Relaxed structures: C2/c YNbO4(010) on Fd-3m C(110)

2 cells of YNbO4(010) on 6 of C(110), with [100] along [001]; the film is strained by +2.5% and −2.0% in the plane and +0.2% along its normal. The learned potential PET-MAD placed the film on the substrate, for up to three pairs of terminations. DFT then relaxed up to 6 Å on each side of the interface, with the rest of the substrate held and the rest of the film rigid, and the same atoms of each slab alone.

The strained slab of C2/c YNbO4(010) alone (16 Nb, 64 O and 16 Y atoms), relaxed in r2SCAN+rVV10:
96
Lattice="0 7.1176 0 -7.5494 0 0 0 0 34.56" pbc="T T F"
O -0.503 2.93 6.787
O -4.382 3.495 6.788
O -4.277 6.49 6.787
O -0.607 7.052 6.788
Y -4.328 1.434 7.754
Nb -0.553 1.432 7.826
Nb -4.328 4.993 7.827
Y -0.553 4.991 7.754
O -6.356 1.321 8.664
O -2.3 1.544 8.665
O -2.581 4.88 8.664
O -6.075 5.103 8.665
O -4.5 3.052 9.463
O -0.38 3.373 9.462
O -0.726 6.611 9.463
O -4.154 6.932 9.462
Nb -6.215 3.215 10.29
Nb -2.44 6.774 10.29
Y -2.439 3.214 10.458
Y -6.214 6.773 10.458
O -2.127 1.127 11.379
O -6.524 1.743 11.378
O -5.901 4.686 11.379
O -2.749 5.301 11.378
O -4.002 2.902 12.225
O -0.871 3.528 12.222
O -0.227 6.46 12.225
O -4.645 7.087 12.222
Y -0.551 1.437 13.15
Y -4.326 4.995 13.15
Nb -4.325 1.436 13.317
Nb -0.551 4.995 13.317
O -2.649 1.242 14.193
O -6.003 1.63 14.191
O -6.424 4.801 14.193
O -2.228 5.189 14.191
O -0.76 3.021 14.896
O -4.115 3.411 14.897
O -4.535 6.579 14.896
O -0.341 6.97 14.897
Nb -2.438 3.213 15.771
Nb -6.212 6.772 15.771
Y -6.212 3.214 15.938
Y -2.437 6.773 15.938
O -5.889 1.121 16.864
O -2.758 1.748 16.867
O -2.115 4.68 16.864
O -6.532 5.307 16.867
O -0.227 2.902 17.697
O -4.645 3.528 17.694
O -4.002 6.46 17.697
O -0.871 7.087 17.694
Y -4.326 1.437 18.623
Y -0.551 4.995 18.623
Nb -0.551 1.436 18.789
Nb -4.325 4.995 18.789
O -6.424 1.242 19.665
O -2.228 1.63 19.663
O -2.649 4.801 19.665
O -6.003 5.189 19.663
O -4.535 3.021 20.368
O -0.341 3.411 20.369
O -0.76 6.579 20.368
O -4.115 6.97 20.369
Nb -6.212 3.213 21.244
Nb -2.438 6.772 21.244
Y -2.437 3.214 21.41
Y -6.212 6.773 21.41
O -2.115 1.121 22.336
O -6.532 1.748 22.339
O -5.889 4.68 22.336
O -2.758 5.307 22.339
O -4.003 2.906 23.191
O -0.874 3.521 23.19
O -0.228 6.465 23.191
O -4.648 7.079 23.19
Y -0.554 1.435 24.106
Y -4.329 4.994 24.106
Nb -4.329 1.435 24.274
Nb -0.555 4.994 24.274
O -2.62 1.263 25.104
O -6.04 1.602 25.104
O -6.395 4.822 25.104
O -2.265 5.161 25.104
O -0.705 3.092 25.908
O -4.179 3.33 25.904
O -4.479 6.651 25.908
O -0.404 6.889 25.904
Y -6.217 3.211 26.8
Nb -2.443 3.211 26.752
Nb -6.217 6.769 26.752
Y -2.442 6.77 26.8
O -6.166 1.157 27.788
O -2.494 1.705 27.787
O -2.391 4.715 27.788
O -6.268 5.264 27.787
